Relaxed structures: F-43m CuI(110) on P4mm BaTiO3(100)

2 cells of CuI(110) on 3 of BaTiO3(100), with [1-10] along [001]; the film is strained by −0.4% and −4.6% in the plane and +2.2% along its normal. The learned potential PET-MAD placed the film on the substrate, for up to three pairs of terminations. DFT then relaxed up to 6 Å on each side of the interface, with the rest of the substrate held and the rest of the film rigid, and the same atoms of each slab alone.

The interface (15 Ba, 18 Cu, 18 I, 45 O and 15 Ti atoms), relaxed in r2SCAN+rVV10:
111
Lattice="0 4.0379 0 -11.9285 0 0 0 0 51.84" pbc="T T F"
O -9.947 1.968 6.723
O -5.971 1.968 6.723
O -1.995 1.968 6.723
Ba -11.919 0.02 6.768
Ba -7.943 0.02 6.768
Ba -3.966 0.02 6.768
O -7.961 1.98 8.634
O -3.985 1.98 8.634
O -0.009 1.98 8.634
Ti -9.925 2.074 8.616
Ti -5.949 2.074 8.616
Ti -1.972 2.074 8.616
O -9.943 3.969 8.626
O -5.966 3.969 8.626
O -1.99 3.969 8.626
Ba -11.925 0.014 10.673
Ba -7.949 0.014 10.673
Ba -3.973 0.014 10.673
O -9.943 1.972 10.663
O -5.966 1.972 10.663
O -1.99 1.972 10.663
O -7.952 1.974 12.634
O -3.976 1.974 12.634
O 0 1.974 12.634
Ti -9.94 2.087 12.634
Ti -5.964 2.087 12.634
Ti -1.988 2.087 12.634
O -9.94 3.953 12.634
O -5.964 3.953 12.634
O -1.988 3.953 12.634
Ba -7.952 0.013 14.622
Ba -3.976 0.013 14.622
Ba 0 0.013 14.622
O -9.94 1.974 14.622
O -5.964 1.974 14.622
O -1.988 1.974 14.622
O -7.952 1.974 16.61
O -3.976 1.974 16.61
O 0 1.974 16.61
Ti -9.94 2.087 16.61
Ti -5.964 2.087 16.61
Ti -1.988 2.087 16.61
O -9.94 3.953 16.61
O -5.964 3.953 16.61
O -1.988 3.953 16.61
Ba -7.952 0.013 18.598
Ba -3.976 0.013 18.598
Ba 0 0.013 18.598
O -9.94 1.974 18.598
O -5.964 1.974 18.598
O -1.988 1.974 18.598
Ti -1.943 2.097 20.548
O -7.989 1.961 20.59
O -4.018 1.964 20.585
O -0.035 1.966 20.591
Ti -9.891 2.092 20.559
Ti -5.922 2.09 20.56
O -9.952 3.94 20.59
O -5.985 3.939 20.59
O -2.003 3.941 20.577
Ba -11.915 0.003 22.614
O -9.941 1.98 22.603
O -6.002 1.974 22.595
O -2.042 1.973 22.564
Ba -7.941 4.021 22.632
Ba -3.963 4.03 22.611
Ti -1.911 2.107 24.431
Ti -9.855 1.994 24.495
Ti -5.858 1.986 24.492
O -0.103 1.963 24.476
O -2.04 3.909 24.549
O -6.013 3.991 24.52
O -8.065 1.979 24.622
O -4.07 1.958 24.561
O -10.009 3.996 24.578
Cu -10.717 4.021 26.332
Cu -5.894 4.008 26.394
I -11.422 1.998 27.656
I -5.869 1.988 27.821
I -2.583 4.008 29.603
I -8.6 4.012 29.8
Cu -10.135 1.993 29.937
Cu -4.107 1.99 29.865
Cu -1.355 4.01 31.843
I -5.623 1.992 31.937
Cu -7.224 4.011 31.925
I -11.673 1.991 31.972
Cu -10.215 1.991 34.084
Cu -4.251 1.991 34.084
I -8.629 4.01 34.084
I -2.665 4.01 34.084
I -11.611 1.991 36.246
I -5.647 1.991 36.246
Cu -7.233 4.01 36.247
Cu -1.269 4.01 36.247
Cu -10.215 1.991 38.409
Cu -4.251 1.991 38.409
I -8.629 4.01 38.408
I -2.665 4.01 38.408
I -11.683 1.998 40.513
I -5.719 1.998 40.513
Cu -7.306 4.015 40.671
Cu -1.342 4.015 40.671
I -8.821 4.021 42.692
I -2.857 4.021 42.692
Cu -10.586 1.999 42.844
Cu -4.622 1.999 42.844
Cu -6.449 4.02 43.698
Cu -0.484 4.02 43.698
I -11.716 2.002 45.096
I -5.752 2.002 45.096

The strained slab of F-43m CuI(110) alone (18 Cu and 18 I atoms), relaxed in r2SCAN+rVV10:
36
Lattice="0 4.0379 0 -11.9285 0 0 0 0 30.72" pbc="T T F"
I -11.746 1.983 6.537
I -5.778 1.982 6.536
Cu -6.399 4 7.977
Cu -0.428 4.001 7.987
Cu -10.57 1.996 8.773
Cu -4.603 1.999 8.772
I -8.823 4.012 8.877
I -2.858 4.014 8.875
Cu -7.293 4.006 10.893
Cu -1.329 4.006 10.891
I -11.678 1.988 11.084
I -5.713 1.988 11.083
Cu -10.2 1.984 13.18
Cu -4.236 1.984 13.18
I -8.614 4.004 13.18
I -2.65 4.004 13.18
I -11.596 1.985 15.342
I -5.632 1.985 15.342
Cu -7.218 4.003 15.342
Cu -1.254 4.003 15.342
Cu -10.2 1.984 17.505
Cu -4.236 1.984 17.505
I -8.614 4.004 17.504
I -2.65 4.004 17.504
I -11.668 1.991 19.608
I -5.703 1.991 19.608
Cu -7.291 4.009 19.766
Cu -1.327 4.009 19.766
I -8.806 4.014 21.788
I -2.842 4.014 21.788
Cu -10.57 1.993 21.94
Cu -4.606 1.993 21.94
Cu -6.433 4.014 22.794
Cu -0.469 4.014 22.794
I -11.701 1.995 24.192
I -5.737 1.995 24.192

The interface (15 Ba, 18 Cu, 18 I, 45 O and 15 Ti atoms), relaxed in r2SCAN+rVV10:
111
Lattice="0 4.0379 0 -11.9285 0 0 0 0 51.84" pbc="T T F"
O -11.832 1.929 6.635
O -7.856 1.929 6.635
O -3.88 1.929 6.635
O -9.893 3.887 6.657
O -5.917 3.887 6.657
O -1.941 3.887 6.657
Ti -10.016 2.096 6.767
Ti -6.04 2.096 6.767
Ti -2.064 2.096 6.767
Ba -7.971 0.009 8.568
Ba -3.995 0.009 8.568
Ba -0.019 0.009 8.568
O -9.918 1.966 8.647
O -5.942 1.966 8.647
O -1.965 1.966 8.647
O -11.88 1.962 10.635
O -7.904 1.962 10.635
O -3.928 1.962 10.635
O -9.921 3.935 10.637
O -5.945 3.935 10.637
O -1.969 3.935 10.637
Ti -10.009 2.101 10.652
Ti -6.033 2.101 10.652
Ti -2.057 2.101 10.652
Ba -7.952 0.013 12.62
Ba -3.976 0.013 12.62
Ba 0 0.013 12.62
O -9.94 1.974 12.62
O -5.964 1.974 12.62
O -1.988 1.974 12.62
O -7.952 1.974 14.609
O -3.976 1.974 14.609
O 0 1.974 14.609
Ti -9.94 2.087 14.609
Ti -5.964 2.087 14.609
Ti -1.988 2.087 14.609
O -9.94 3.953 14.609
O -5.964 3.953 14.609
O -1.988 3.953 14.609
Ba -7.952 0.013 16.597
Ba -3.976 0.013 16.597
Ba 0 0.013 16.597
O -9.94 1.974 16.597
O -5.964 1.974 16.597
O -1.988 1.974 16.597
O -7.952 1.974 18.585
O -3.976 1.974 18.585
O 0 1.974 18.585
Ti -9.94 2.087 18.585
Ti -5.964 2.087 18.585
Ti -1.988 2.087 18.585
O -9.94 3.953 18.585
O -5.964 3.953 18.585
O -1.988 3.953 18.585
Ba -7.95 0.011 20.549
Ba -3.973 0.011 20.554
Ba 0 0.011 20.552
O -9.944 1.974 20.551
O -5.964 1.974 20.554
O -1.992 1.975 20.558
O -7.961 1.982 22.574
O -3.985 1.98 22.589
O -0.01 1.982 22.584
Ti -9.926 2.072 22.602
Ti -5.95 2.075 22.604
Ti -1.975 2.075 22.613
O -9.943 3.973 22.583
O -5.966 3.97 22.591
O -1.992 3.97 22.599
Ba -11.904 0.018 24.468
Ba -7.961 0.017 24.462
Ba -3.971 0.017 24.484
O -9.941 1.974 24.486
O -5.976 1.969 24.491
O -2.001 1.971 24.505
I -6.66 2.059 27.616
I -0.994 2.052 27.65
Cu -7.25 0.039 29.176
Cu -1.314 0.033 29.273
I -9.806 0.04 29.81
Cu -11.571 2.058 29.799
I -3.871 0.042 29.95
Cu -5.619 2.062 29.916
Cu -8.27 0.039 31.821
Cu -2.246 0.038 31.881
I -6.725 2.058 32.201
I -0.685 2.057 32.154
I -9.549 0.038 34.227
I -3.584 0.038 34.227
Cu -11.135 2.057 34.227
Cu -5.171 2.057 34.227
Cu -8.153 0.038 36.39
Cu -2.189 0.038 36.39
I -6.566 2.057 36.389
I -0.602 2.057 36.389
I -9.549 0.038 38.552
I -3.584 0.038 38.552
Cu -11.135 2.057 38.552
Cu -5.171 2.057 38.552
I -6.638 2.064 40.656
I -0.674 2.064 40.656
Cu -8.226 0.044 40.814
Cu -2.262 0.044 40.814
I -9.741 0.049 42.835
I -3.777 0.049 42.835
Cu -11.505 2.065 42.987
Cu -5.541 2.065 42.987
Cu -7.368 0.049 43.842
Cu -1.404 0.049 43.842
I -6.671 2.068 45.239
I -0.707 2.068 45.239
